Relaxed structures from a DFT study of CH3CHCHCH2 adsorbed on Ru(10-15)

They can include metastable forms and reference structures, such as a clean host or a free molecule. Learned potentials proposed many of the starting structures, and made any amorphous part.

A slab (C4H7Ru80), relaxed in rev-vdW-DF2 with the first 40 atoms held:
91
Lattice="12.5651 0 0 -1.1695 10.7792 0 0 0 25" pbc="T T F"
Ru 6.883 0.747 6
Ru 6.591 3.442 6
Ru 6.299 6.136 6
Ru 6.006 8.831 6
Ru 0.308 0.034 6.134
Ru 0.016 2.728 6.134
Ru -0.276 5.423 6.134
Ru -0.569 8.118 6.134
Ru 4.544 1.856 6.803
Ru 4.252 4.551 6.803
Ru 3.96 7.246 6.803
Ru 3.667 9.941 6.803
Ru 10.535 1.143 6.937
Ru 10.242 3.838 6.937
Ru 9.95 6.533 6.937
Ru 9.657 9.227 6.937
Ru 2.498 0.271 7.607
Ru 2.205 2.966 7.607
Ru 1.913 5.661 7.607
Ru 1.621 8.355 7.607
Ru 8.196 2.252 7.741
Ru 7.903 4.947 7.741
Ru 7.611 7.642 7.741
Ru 7.318 10.337 7.741
Ru 0.159 1.381 8.411
Ru -0.134 4.075 8.411
Ru -0.426 6.77 8.411
Ru -0.718 9.465 8.411
Ru 6.149 0.667 8.544
Ru 5.857 3.362 8.544
Ru 5.564 6.057 8.544
Ru 5.272 8.752 8.544
Ru 10.385 2.49 9.214
Ru 10.092 5.185 9.214
Ru 9.8 7.88 9.214
Ru 9.508 10.574 9.214
Ru 3.81 1.777 9.348
Ru 3.518 4.471 9.348
Ru 3.225 7.166 9.348
Ru 2.933 9.861 9.348
Ru 8.344 0.907 10.014
Ru 8.055 3.602 10.011
Ru 7.763 6.294 10.011
Ru 7.467 8.989 10.014
Ru 1.76 0.192 10.107
Ru 1.476 2.887 10.112
Ru 1.184 5.58 10.112
Ru 0.885 8.275 10.107
Ru 6 2.013 10.793
Ru 5.709 4.71 10.791
Ru 5.414 7.405 10.794
Ru 5.12 10.099 10.782
Ru 11.969 1.301 10.932
Ru 11.679 3.995 10.934
Ru 11.384 6.688 10.933
Ru 11.094 9.381 10.931
Ru 3.917 0.435 11.619
Ru 3.044 8.502 11.617
Ru 9.624 2.408 11.746
Ru 3.642 3.116 11.66
Ru 9.343 5.104 11.739
Ru 3.349 5.824 11.663
Ru 9.041 7.798 11.744
Ru 8.744 10.493 11.744
Ru 1.574 1.533 12.324
Ru 1.29 4.228 12.326
Ru 0.993 6.924 12.32
Ru 0.705 9.619 12.313
Ru 7.584 0.823 12.457
Ru 7.253 3.508 12.47
Ru 6.961 6.213 12.47
Ru 6.703 8.906 12.458
Ru 11.888 2.655 13.077
Ru 11.599 5.35 13.078
Ru 11.308 8.045 13.078
Ru 11.011 10.735 13.077
Ru 5.03 4.636 13.221
Ru 5.313 1.969 13.264
Ru 4.737 7.308 13.263
Ru 4.397 10.018 13.285
C 5.273 0.493 15.136
H 2.58 7.475 15.229
C 4.334 8.764 15.169
C 4.911 10.085 15.327
H 4.214 0.47 15.414
H 5.78 1.442 15.419
H 5.08 7.962 15.391
H 2.202 9.196 15.35
H 5.979 10.188 15.537
C 2.933 8.431 15.646
H 2.925 8.343 16.748

A slab (C4H7Ru80), relaxed in rev-vdW-DF2 with the first 40 atoms held:
91
Lattice="12.5651 0 0 -1.1695 10.7792 0 0 0 25" pbc="T T F"
Ru 6.883 0.747 6
Ru 6.591 3.442 6
Ru 6.299 6.136 6
Ru 6.006 8.831 6
Ru 0.308 0.034 6.134
Ru 0.016 2.728 6.134
Ru -0.276 5.423 6.134
Ru -0.569 8.118 6.134
Ru 4.544 1.856 6.803
Ru 4.252 4.551 6.803
Ru 3.96 7.246 6.803
Ru 3.667 9.941 6.803
Ru 10.535 1.143 6.937
Ru 10.242 3.838 6.937
Ru 9.95 6.533 6.937
Ru 9.657 9.227 6.937
Ru 2.498 0.271 7.607
Ru 2.205 2.966 7.607
Ru 1.913 5.661 7.607
Ru 1.621 8.355 7.607
Ru 8.196 2.252 7.741
Ru 7.903 4.947 7.741
Ru 7.611 7.642 7.741
Ru 7.318 10.337 7.741
Ru 0.159 1.381 8.411
Ru -0.134 4.075 8.411
Ru -0.426 6.77 8.411
Ru -0.718 9.465 8.411
Ru 6.149 0.667 8.544
Ru 5.857 3.362 8.544
Ru 5.564 6.057 8.544
Ru 5.272 8.752 8.544
Ru 10.385 2.49 9.214
Ru 10.092 5.185 9.214
Ru 9.8 7.88 9.214
Ru 9.508 10.574 9.214
Ru 3.81 1.777 9.348
Ru 3.518 4.471 9.348
Ru 3.225 7.166 9.348
Ru 2.933 9.861 9.348
Ru 8.347 0.907 10.01
Ru 8.056 3.604 10.011
Ru 7.764 6.295 10.009
Ru 7.471 8.988 10.009
Ru 1.763 0.185 10.118
Ru 1.478 2.884 10.115
Ru 1.182 5.58 10.121
Ru 0.888 8.275 10.119
Ru 6.003 2.014 10.794
Ru 5.713 4.711 10.795
Ru 5.418 7.404 10.795
Ru 5.125 10.099 10.794
Ru 11.972 1.313 10.936
Ru 11.672 3.995 10.947
Ru 11.102 9.378 10.942
Ru 11.383 6.689 10.959
Ru 3.635 3.122 11.645
Ru 3.344 5.814 11.642
Ru 3.049 8.508 11.647
Ru 3.924 0.425 11.65
Ru 9.623 2.406 11.729
Ru 9.334 5.105 11.737
Ru 9.035 7.801 11.724
Ru 8.742 10.492 11.709
Ru 1.602 1.537 12.312
Ru 1.281 4.22 12.326
Ru 1.004 6.916 12.326
Ru 0.727 9.617 12.32
Ru 7.546 0.82 12.471
Ru 7.255 3.512 12.472
Ru 6.965 6.212 12.473
Ru 6.67 8.904 12.472
Ru 11.895 2.655 13.121
Ru 11.626 5.323 13.088
Ru 11.303 8.046 13.148
Ru 11.011 10.754 13.118
Ru 5.32 1.941 13.231
Ru 5.028 4.636 13.23
Ru 4.737 7.33 13.231
Ru 4.445 10.027 13.231
H 11.629 7.333 14.847
C 11.509 1.129 14.943
H 10.419 1.067 15.036
H 9.483 9.311 15.021
C 10.574 9.4 15.053
C 11.115 10.721 15.24
H 11.936 2.069 15.355
H 0.732 0.044 15.643
C 11.303 8.206 15.582
H -0.311 8.471 16.064
H 10.671 7.621 16.266

A slab (C4H7Ru80), relaxed in rev-vdW-DF2 with the first 40 atoms held:
91
Lattice="12.5651 0 0 -1.1695 10.7792 0 0 0 25" pbc="T T F"
Ru 6.883 0.747 6
Ru 6.591 3.442 6
Ru 6.299 6.136 6
Ru 6.006 8.831 6
Ru 0.308 0.034 6.134
Ru 0.016 2.728 6.134
Ru -0.276 5.423 6.134
Ru -0.569 8.118 6.134
Ru 4.544 1.856 6.803
Ru 4.252 4.551 6.803
Ru 3.96 7.246 6.803
Ru 3.667 9.941 6.803
Ru 10.535 1.143 6.937
Ru 10.242 3.838 6.937
Ru 9.95 6.533 6.937
Ru 9.657 9.227 6.937
Ru 2.498 0.271 7.607
Ru 2.205 2.966 7.607
Ru 1.913 5.661 7.607
Ru 1.621 8.355 7.607
Ru 8.196 2.252 7.741
Ru 7.903 4.947 7.741
Ru 7.611 7.642 7.741
Ru 7.318 10.337 7.741
Ru 0.159 1.381 8.411
Ru -0.134 4.075 8.411
Ru -0.426 6.77 8.411
Ru -0.718 9.465 8.411
Ru 6.149 0.667 8.544
Ru 5.857 3.362 8.544
Ru 5.564 6.057 8.544
Ru 5.272 8.752 8.544
Ru 10.385 2.49 9.214
Ru 10.092 5.185 9.214
Ru 9.8 7.88 9.214
Ru 9.508 10.574 9.214
Ru 3.81 1.777 9.348
Ru 3.518 4.471 9.348
Ru 3.225 7.166 9.348
Ru 2.933 9.861 9.348
Ru 8.35 0.906 10.01
Ru 8.055 3.599 10.007
Ru 7.761 6.296 10.005
Ru 7.471 8.993 10.009
Ru 1.768 0.188 10.12
Ru 1.475 2.891 10.119
Ru 1.181 5.579 10.112
Ru 0.888 8.279 10.111
Ru 6.001 2.016 10.794
Ru 5.711 4.712 10.795
Ru 5.419 7.405 10.793
Ru 5.124 10.099 10.793
Ru 11.971 1.3 10.943
Ru 11.684 3.996 10.941
Ru 11.39 6.688 10.949
Ru 11.095 9.382 10.952
Ru 3.926 0.429 11.645
Ru 3.635 3.119 11.647
Ru 3.347 5.812 11.642
Ru 3.053 8.514 11.644
Ru 9.627 2.412 11.739
Ru 9.349 5.102 11.712
Ru 9.056 7.799 11.716
Ru 8.752 10.49 11.741
Ru 1.579 1.534 12.327
Ru 1.293 4.236 12.329
Ru 1.011 6.931 12.317
Ru 0.706 9.615 12.333
Ru 7.55 0.821 12.47
Ru 7.257 3.514 12.469
Ru 6.965 6.21 12.47
Ru 6.671 8.908 12.47
Ru 11.874 2.637 13.094
Ru 11.635 5.345 13.129
Ru 11.355 8.052 13.14
Ru 11.007 10.753 13.093
Ru 5.324 1.942 13.231
Ru 5.036 4.637 13.231
Ru 4.742 7.332 13.227
Ru 4.447 10.026 13.23
H 9.625 5.255 14.896
C 10.713 5.282 15.045
H 9.448 7.758 15.033
C 10.541 7.832 15.084
C 11.28 6.596 15.207
H 11.032 3.143 15.317
H -0.288 6.653 15.655
H 10.902 8.676 15.684
C 11.271 4.11 15.819
H -0.204 4.175 15.949
H 10.811 4.037 16.823

A slab (C4H7Ru80), relaxed in rev-vdW-DF2 with the first 40 atoms held:
91
Lattice="12.5651 0 0 -1.1695 10.7792 0 0 0 25" pbc="T T F"
Ru 6.883 0.747 6
Ru 6.591 3.442 6
Ru 6.299 6.136 6
Ru 6.006 8.831 6
Ru 0.308 0.034 6.134
Ru 0.016 2.728 6.134
Ru -0.276 5.423 6.134
Ru -0.569 8.118 6.134
Ru 4.544 1.856 6.803
Ru 4.252 4.551 6.803
Ru 3.96 7.246 6.803
Ru 3.667 9.941 6.803
Ru 10.535 1.143 6.937
Ru 10.242 3.838 6.937
Ru 9.95 6.533 6.937
Ru 9.657 9.227 6.937
Ru 2.498 0.271 7.607
Ru 2.205 2.966 7.607
Ru 1.913 5.661 7.607
Ru 1.621 8.355 7.607
Ru 8.196 2.252 7.741
Ru 7.903 4.947 7.741
Ru 7.611 7.642 7.741
Ru 7.318 10.337 7.741
Ru 0.159 1.381 8.411
Ru -0.134 4.075 8.411
Ru -0.426 6.77 8.411
Ru -0.718 9.465 8.411
Ru 6.149 0.667 8.544
Ru 5.857 3.362 8.544
Ru 5.564 6.057 8.544
Ru 5.272 8.752 8.544
Ru 10.385 2.49 9.214
Ru 10.092 5.185 9.214
Ru 9.8 7.88 9.214
Ru 9.508 10.574 9.214
Ru 3.81 1.777 9.348
Ru 3.518 4.471 9.348
Ru 3.225 7.166 9.348
Ru 2.933 9.861 9.348
Ru 8.35 0.907 10.012
Ru 8.054 3.602 10.008
Ru 7.764 6.296 10.01
Ru 7.472 8.989 10.008
Ru 1.764 0.192 10.116
Ru 1.473 2.886 10.119
Ru 1.181 5.578 10.121
Ru 0.892 8.274 10.116
Ru 6.003 2.016 10.794
Ru 5.709 4.71 10.794
Ru 5.419 7.405 10.795
Ru 5.128 10.1 10.794
Ru 11.98 1.322 10.937
Ru 11.379 6.691 10.943
Ru 11.099 9.373 10.949
Ru 11.675 3.997 10.951
Ru 3.93 0.424 11.646
Ru 3.634 3.124 11.647
Ru 3.339 5.814 11.647
Ru 3.056 8.506 11.641
Ru 9.624 2.408 11.715
Ru 9.333 5.106 11.729
Ru 9.042 7.798 11.732
Ru 8.745 10.494 11.719
Ru 1.589 1.532 12.323
Ru 1.283 4.223 12.335
Ru 0.986 6.923 12.327
Ru 0.741 9.615 12.316
Ru 7.549 0.821 12.472
Ru 7.255 3.513 12.472
Ru 6.961 6.21 12.472
Ru 6.675 8.907 12.471
Ru 11.602 5.371 13.088
Ru 11.328 8.051 13.123
Ru 11.03 10.72 13.113
Ru 5.322 1.942 13.229
Ru 11.892 2.634 13.165
Ru 5.028 4.636 13.231
Ru 4.737 7.33 13.23
Ru 4.449 10.025 13.23
H 11.002 3.382 14.628
C 11.036 9.553 15.048
H 9.098 10.596 15.028
C 10.187 10.725 15.048
C 11.883 1.287 15.143
H 10.507 8.598 15.245
H 9.907 2.165 15.368
C 10.969 2.445 15.377
H -0.554 9.62 15.539
H 0.326 1.388 15.555
H 11.225 2.988 16.3

A slab (C4H7Ru80), relaxed in rev-vdW-DF2 with the first 40 atoms held:
91
Lattice="12.5651 0 0 -1.1695 10.7792 0 0 0 25" pbc="T T F"
Ru 6.883 0.747 6
Ru 6.591 3.442 6
Ru 6.299 6.136 6
Ru 6.006 8.831 6
Ru 0.308 0.034 6.134
Ru 0.016 2.728 6.134
Ru -0.276 5.423 6.134
Ru -0.569 8.118 6.134
Ru 4.544 1.856 6.803
Ru 4.252 4.551 6.803
Ru 3.96 7.246 6.803
Ru 3.667 9.941 6.803
Ru 10.535 1.143 6.937
Ru 10.242 3.838 6.937
Ru 9.95 6.533 6.937
Ru 9.657 9.227 6.937
Ru 2.498 0.271 7.607
Ru 2.205 2.966 7.607
Ru 1.913 5.661 7.607
Ru 1.621 8.355 7.607
Ru 8.196 2.252 7.741
Ru 7.903 4.947 7.741
Ru 7.611 7.642 7.741
Ru 7.318 10.337 7.741
Ru 0.159 1.381 8.411
Ru -0.134 4.075 8.411
Ru -0.426 6.77 8.411
Ru -0.718 9.465 8.411
Ru 6.149 0.667 8.544
Ru 5.857 3.362 8.544
Ru 5.564 6.057 8.544
Ru 5.272 8.752 8.544
Ru 10.385 2.49 9.214
Ru 10.092 5.185 9.214
Ru 9.8 7.88 9.214
Ru 9.508 10.574 9.214
Ru 3.81 1.777 9.348
Ru 3.518 4.471 9.348
Ru 3.225 7.166 9.348
Ru 2.933 9.861 9.348
Ru 8.345 0.904 10.007
Ru 8.055 3.602 10.007
Ru 7.766 6.297 10.01
Ru 7.469 8.988 10.008
Ru 1.766 0.192 10.117
Ru 1.474 2.887 10.113
Ru 1.183 5.582 10.115
Ru 0.888 8.277 10.118
Ru 6.004 2.014 10.794
Ru 5.71 4.709 10.794
Ru 5.419 7.407 10.796
Ru 5.127 10.101 10.796
Ru 11.974 1.289 10.915
Ru 11.688 3.993 10.936
Ru 11.388 6.686 10.951
Ru 11.086 9.381 10.951
Ru 3.924 0.426 11.648
Ru 3.637 3.122 11.647
Ru 3.344 5.817 11.645
Ru 3.05 8.511 11.645
Ru 9.642 2.405 11.708
Ru 9.338 5.096 11.735
Ru 9.048 7.801 11.739
Ru 8.765 10.493 11.715
Ru 1.577 1.539 12.321
Ru 1.315 4.24 12.319
Ru 0.999 6.927 12.324
Ru 0.693 9.623 12.333
Ru 7.548 0.822 12.471
Ru 7.26 3.516 12.47
Ru 6.967 6.208 12.47
Ru 6.674 8.904 12.471
Ru 11.894 2.666 13.122
Ru 11.602 5.352 13.104
Ru 11.308 8.027 13.102
Ru 11.051 10.777 13.14
Ru 5.328 1.942 13.229
Ru 5.033 4.637 13.231
Ru 4.74 7.331 13.231
Ru 4.449 10.026 13.23
H 10.031 1.754 14.937
C 11.116 1.643 15.063
C 11.616 0.283 15.162
C 11.868 2.832 15.284
H 10.137 4.153 15.339
H 11.73 5.025 15.254
H 9.687 10.299 15.375
H 12.54 0.151 15.743
H 0.329 2.713 15.655
C 11.188 4.123 15.664
H 11.212 4.301 16.755
